Relaxed structures from a DFT study of Al in place of Ga at the 180° domain wall on (21-30) in wurtzite GaN

They can include metastable forms and reference structures, such as a clean host or a free molecule. Learned potentials proposed many of the starting structures, and made any amorphous part.

The defect with the wall at one place (AlGa107N108), relaxed in r2SCAN+rVV10:
216
Lattice="10.3488 0 0 0 8.4054 0 -0.0001 2.9988 28.1843" pbc="T T T"
N 2.782 0.242 0.392
N 7.956 0.242 0.392
Ga 4.758 0.259 0.399
Ga 9.932 0.259 0.4
N 0.194 2.031 0.745
Ga 2.17 2.012 0.746
N 5.368 2.031 0.744
Ga 7.345 2.012 0.746
N 2.777 5.655 1.443
N 7.951 5.655 1.443
Ga 4.757 5.66 1.454
Ga 9.931 5.66 1.454
Ga 2.149 7.442 1.75
Ga 7.323 7.442 1.751
N 0.209 7.451 1.763
N 5.383 7.451 1.763
N 2.792 2.65 2.458
Ga 4.734 2.648 2.452
N 7.966 2.65 2.458
Ga 9.909 2.648 2.452
N 0.205 4.442 2.808
Ga 2.149 4.447 2.797
N 5.38 4.442 2.807
Ga 7.324 4.447 2.797
N 2.787 8.05 3.492
Ga 4.734 8.054 3.499
N 7.961 8.05 3.492
Ga 9.909 8.054 3.499
N 0.2 1.448 3.844
Ga 2.149 1.444 3.844
N 5.375 1.448 3.842
Ga 7.324 1.444 3.844
N 2.787 5.045 4.536
Ga 4.735 5.046 4.54
N 7.962 5.045 4.536
Ga 9.91 5.046 4.542
N 0.201 6.849 4.881
Ga 2.151 6.848 4.878
N 5.375 6.848 4.88
Ga 7.326 6.848 4.878
N 2.788 2.046 5.576
Ga 4.737 2.045 5.576
N 7.962 2.046 5.576
Ga 9.911 2.046 5.578
N 0.201 3.847 5.927
Ga 2.15 3.847 5.923
N 5.375 3.846 5.924
Ga 7.325 3.847 5.923
N 2.788 7.448 6.614
Ga 4.737 7.448 6.615
N 7.962 7.448 6.614
Ga 9.912 7.449 6.616
N 0.201 0.844 6.965
Ga 2.15 0.844 6.962
N 5.375 0.844 6.962
Ga 7.325 0.844 6.962
N 2.788 4.447 7.657
Ga 4.737 4.447 7.657
N 7.963 4.446 7.657
Ga 9.912 4.447 7.662
N 0.201 6.249 8.005
Ga 2.15 6.248 8.002
N 5.375 6.248 8.002
Ga 7.325 6.248 8.002
N 2.788 1.444 8.696
Ga 4.738 1.444 8.696
N 7.962 1.444 8.696
Ga 9.912 1.444 8.699
N 0.201 3.245 9.05
Ga 2.15 3.245 9.043
N 5.375 3.245 9.042
Ga 7.324 3.245 9.043
N 2.788 6.848 9.735
Ga 4.738 6.848 9.736
N 7.963 6.849 9.735
Ga 9.912 6.85 9.739
Ga 2.151 8.65 10.083
N 5.375 8.65 10.084
Ga 7.325 8.65 10.084
N 0.201 8.653 10.089
N 2.787 3.843 10.777
Ga 4.739 3.843 10.777
N 7.964 3.846 10.774
Ga 9.914 3.842 10.786
N 0.202 5.646 11.122
Ga 2.151 5.646 11.12
N 5.375 5.645 11.121
Ga 7.325 5.647 11.12
N 7.964 9.249 11.818
N 2.787 9.252 11.818
Ga 4.74 9.251 11.819
Ga 9.915 9.253 11.827
Ga 2.139 2.646 12.16
N 5.384 2.647 12.163
Ga 7.333 2.647 12.164
N 0.185 2.659 12.205
N 2.787 6.241 12.855
Ga 4.738 6.246 12.854
N 7.964 6.244 12.853
Ga 9.913 6.24 12.856
N 0.202 8.039 13.205
Ga 2.149 8.041 13.196
N 5.374 8.045 13.203
Ga 7.323 8.042 13.197
Ga 4.739 3.245 13.897
Al 9.916 3.243 13.899
N 2.799 3.25 13.888
N 8.022 3.252 13.889
N 0.19 4.997 14.229
Ga 2.138 5.038 14.241
N 5.388 5.038 14.236
Ga 7.333 5.036 14.241
N 7.973 8.648 14.931
N 2.796 8.65 14.931
Ga 4.738 8.659 14.943
Ga 9.913 8.664 14.941
Ga 2.163 2.034 15.234
N 5.376 2.037 15.246
Ga 7.358 2.038 15.234
N 0.175 2.064 15.22
N 2.779 5.66 15.944
Ga 4.759 5.678 15.944
N 7.957 5.663 15.948
Ga 9.934 5.676 15.937
N 0.197 7.449 16.293
Ga 2.172 7.432 16.29
N 5.368 7.449 16.299
Ga 7.345 7.434 16.291
N 2.23 2.641 17.078
N 7.413 2.645 17.082
Ga 0.255 2.659 17.077
Ga 5.439 2.659 17.087
Ga 2.845 4.41 17.433
N 4.822 4.429 17.432
Ga 8.024 4.416 17.436
N 10 4.432 17.431
Ga 0.26 8.058 18.14
N 2.24 8.054 18.131
Ga 5.434 8.06 18.143
N 7.414 8.056 18.132
Ga 2.868 9.842 18.436
Ga 8.043 9.842 18.439
N 4.808 9.852 18.449
N 9.983 9.851 18.444
Ga 0.284 5.048 19.139
N 2.226 5.049 19.145
Ga 5.457 5.048 19.139
N 7.399 5.051 19.146
Ga 2.868 6.846 19.485
N 4.812 6.841 19.495
Ga 8.042 6.848 19.486
N 9.986 6.842 19.494
N 2.23 10.45 20.178
Ga 0.283 10.453 20.183
Ga 5.457 10.454 20.187
N 7.405 10.45 20.18
Ga 2.868 3.843 20.53
N 4.817 3.847 20.529
Ga 8.043 3.844 20.53
N 9.991 3.847 20.528
Ga 0.282 7.447 21.228
N 2.23 7.445 21.224
Ga 5.457 7.447 21.229
N 7.404 7.446 21.225
Ga 2.866 9.248 21.566
N 4.817 9.248 21.569
Ga 8.041 9.249 21.567
N 9.992 9.249 21.567
Ga 0.28 4.444 22.263
N 2.23 4.445 22.262
Ga 5.455 4.444 22.263
N 7.404 4.445 22.262
Ga 2.868 6.246 22.61
N 4.817 6.245 22.612
Ga 8.042 6.246 22.61
N 9.991 6.245 22.611
Ga 0.279 9.848 23.305
N 2.23 9.847 23.303
Ga 5.453 9.848 23.306
N 7.404 9.848 23.304
Ga 2.87 3.244 23.645
N 4.817 3.245 23.65
Ga 8.044 3.244 23.645
N 9.992 3.245 23.649
Ga 0.281 6.847 24.343
N 2.23 6.843 24.344
Ga 5.456 6.847 24.344
N 7.404 6.843 24.344
Ga 2.87 8.642 24.685
N 4.818 8.646 24.693
Ga 8.045 8.642 24.686
N 9.992 8.646 24.692
Ga 0.281 3.844 25.388
N 2.225 3.849 25.378
Ga 5.455 3.844 25.388
N 7.399 3.849 25.379
Ga 2.87 5.642 25.734
N 4.813 5.641 25.729
Ga 8.045 5.642 25.734
N 9.987 5.641 25.728
N 2.221 9.245 26.422
N 7.396 9.245 26.422
Ga 0.282 9.254 26.434
Ga 5.456 9.254 26.434
Ga 2.848 11.036 26.731
N 4.828 11.041 26.743
Ga 8.022 11.036 26.731
N 10.002 11.041 26.743
Ga 0.26 6.278 27.44
N 2.236 6.26 27.442
Ga 5.435 6.278 27.44
N 7.411 6.26 27.442
Ga 2.847 8.032 27.785
N 4.823 8.049 27.793
Ga 8.022 8.032 27.786
N 9.997 8.049 27.794

The defect with the wall at one place (AlGa107N108), relaxed in r2SCAN+rVV10:
216
Lattice="10.3488 0 0 0 8.4054 0 -0.0001 2.9988 28.1843" pbc="T T T"
N 2.783 0.242 0.392
N 7.957 0.242 0.392
Ga 4.758 0.259 0.4
Ga 9.933 0.259 0.4
N 0.194 2.031 0.744
Ga 2.171 2.012 0.745
N 5.369 2.031 0.743
Ga 7.346 2.012 0.745
N 2.778 5.655 1.443
N 7.952 5.655 1.442
Ga 4.758 5.66 1.454
Ga 9.932 5.66 1.454
Ga 2.149 7.442 1.751
Ga 7.324 7.442 1.75
N 0.21 7.451 1.763
N 5.384 7.451 1.762
N 2.792 2.65 2.457
Ga 4.735 2.649 2.451
N 7.967 2.65 2.457
Ga 9.91 2.649 2.451
N 0.206 4.442 2.807
Ga 2.15 4.447 2.797
N 5.381 4.441 2.806
Ga 7.325 4.447 2.797
N 2.788 8.05 3.492
Ga 4.735 8.054 3.498
N 7.962 8.05 3.491
Ga 9.909 8.054 3.499
N 0.201 1.448 3.842
Ga 2.15 1.444 3.842
N 5.376 1.448 3.841
Ga 7.324 1.444 3.842
N 2.788 5.045 4.536
Ga 4.736 5.047 4.54
N 7.963 5.045 4.536
Ga 9.91 5.046 4.541
N 0.201 6.848 4.88
Ga 2.152 6.848 4.878
N 5.376 6.848 4.879
Ga 7.326 6.848 4.878
N 2.788 2.046 5.575
Ga 4.737 2.046 5.575
N 7.963 2.046 5.575
Ga 9.912 2.046 5.576
N 0.201 3.847 5.926
Ga 2.15 3.847 5.923
N 5.375 3.846 5.923
Ga 7.325 3.847 5.923
N 2.788 7.448 6.614
Ga 4.737 7.448 6.614
N 7.963 7.448 6.614
Ga 9.912 7.449 6.615
N 0.201 0.845 6.963
Ga 2.151 0.844 6.96
N 5.375 0.844 6.961
Ga 7.325 0.844 6.961
N 2.788 4.446 7.657
Ga 4.737 4.446 7.657
N 7.963 4.446 7.657
Ga 9.912 4.447 7.661
N 0.201 6.249 8.004
Ga 2.15 6.248 8.002
N 5.375 6.248 8.002
Ga 7.325 6.248 8.001
N 2.788 1.444 8.694
Ga 4.737 1.444 8.694
N 7.962 1.445 8.695
Ga 9.911 1.445 8.697
N 0.201 3.245 9.05
Ga 2.15 3.245 9.043
N 5.374 3.245 9.043
Ga 7.324 3.246 9.043
N 2.788 6.848 9.735
Ga 4.737 6.848 9.736
N 7.962 6.848 9.735
Ga 9.912 6.85 9.739
Ga 2.15 8.65 10.081
N 5.374 8.649 10.081
Ga 7.324 8.65 10.081
N 0.2 8.653 10.086
N 2.786 3.843 10.778
Ga 4.737 3.844 10.778
N 7.963 3.846 10.775
Ga 9.912 3.843 10.785
N 0.202 5.647 11.123
Ga 2.15 5.646 11.121
N 5.374 5.646 11.122
Ga 7.324 5.647 11.121
N 7.962 9.249 11.814
N 2.786 9.252 11.814
Ga 4.738 9.251 11.815
Ga 9.912 9.252 11.822
Ga 2.138 2.645 12.165
N 5.383 2.645 12.164
Ga 7.334 2.647 12.168
N 0.183 2.657 12.204
N 2.786 6.244 12.858
Ga 4.739 6.244 12.859
N 7.963 6.246 12.855
Ga 9.914 6.239 12.861
N 0.201 8.043 13.201
Ga 2.149 8.047 13.196
N 5.373 8.048 13.199
Ga 7.322 8.047 13.195
N 2.79 3.242 13.893
Ga 4.736 3.246 13.892
N 8.015 3.243 13.893
Al 9.914 3.246 13.892
N 0.183 5 14.232
Ga 2.137 5.036 14.234
N 5.382 5.041 14.242
Ga 7.331 5.034 14.234
N 2.791 8.658 14.928
Ga 4.737 8.652 14.937
N 7.968 8.654 14.927
Ga 9.911 8.656 14.934
N 0.187 2.069 15.241
Ga 2.135 2.044 15.279
N 5.387 2.042 15.274
Ga 7.331 2.047 15.276
N 2.794 5.643 15.966
N 7.971 5.645 15.97
Ga 4.736 5.652 15.98
Ga 9.911 5.65 15.974
N 0.191 7.44 16.282
Ga 2.171 7.434 16.277
N 5.362 7.44 16.289
Ga 7.343 7.435 16.277
N 2.778 2.657 16.985
Ga 4.758 2.677 16.984
N 7.955 2.661 16.988
Ga 9.931 2.68 16.976
N 0.196 4.449 17.337
Ga 2.171 4.43 17.332
N 5.367 4.448 17.34
Ga 7.344 4.432 17.333
N 2.235 8.044 18.121
N 7.41 8.047 18.122
Ga 0.26 8.061 18.126
Ga 5.434 8.063 18.13
Ga 2.846 9.815 18.475
N 4.823 9.834 18.474
Ga 8.023 9.816 18.474
N 10.001 9.835 18.465
Ga 0.26 5.059 19.181
N 2.241 5.053 19.172
Ga 5.434 5.059 19.184
N 7.414 5.054 19.173
Ga 2.869 6.84 19.48
N 4.808 6.849 19.493
Ga 8.043 6.84 19.48
N 9.983 6.85 19.491
Ga 0.283 10.451 20.177
N 2.225 10.452 20.187
Ga 5.458 10.451 20.181
N 7.401 10.453 20.186
Ga 2.868 3.844 20.525
N 4.812 3.839 20.536
Ga 8.043 3.845 20.525
N 9.987 3.839 20.533
N 2.231 7.448 21.221
N 7.405 7.449 21.221
Ga 0.283 7.452 21.227
Ga 5.458 7.452 21.229
Ga 2.869 9.246 21.573
Ga 8.043 9.247 21.572
N 4.817 9.251 21.573
N 9.992 9.252 21.57
Ga 0.283 4.444 22.267
N 2.231 4.443 22.263
Ga 5.457 4.444 22.269
N 7.405 4.443 22.264
Ga 2.867 6.246 22.606
N 4.818 6.245 22.609
Ga 8.041 6.246 22.606
N 9.992 6.246 22.607
Ga 0.28 9.848 23.307
N 2.23 9.848 23.306
Ga 5.454 9.848 23.308
N 7.405 9.848 23.306
Ga 2.87 3.245 23.646
Ga 8.045 3.245 23.646
N 4.818 3.245 23.652
N 9.992 3.245 23.651
Ga 0.282 6.847 24.341
N 2.231 6.843 24.342
Ga 5.456 6.847 24.342
N 7.405 6.843 24.342
Ga 2.871 8.642 24.687
N 4.819 8.645 24.694
Ga 8.046 8.642 24.686
N 9.993 8.646 24.693
Ga 0.282 3.844 25.389
N 2.225 3.849 25.38
Ga 5.457 3.844 25.39
N 7.4 3.849 25.38
Ga 2.871 5.642 25.733
N 4.813 5.641 25.728
Ga 8.046 5.642 25.733
N 9.988 5.641 25.727
N 2.222 9.245 26.423
N 7.397 9.245 26.423
Ga 0.282 9.254 26.435
Ga 5.457 9.254 26.435
Ga 2.849 11.035 26.732
N 4.829 11.04 26.743
Ga 8.024 11.036 26.732
N 10.003 11.04 26.743
Ga 0.261 6.278 27.439
N 2.237 6.26 27.441
Ga 5.435 6.279 27.439
N 7.412 6.26 27.441
Ga 2.848 8.031 27.786
N 4.824 8.049 27.794
Ga 8.023 8.031 27.786
N 9.998 8.048 27.794
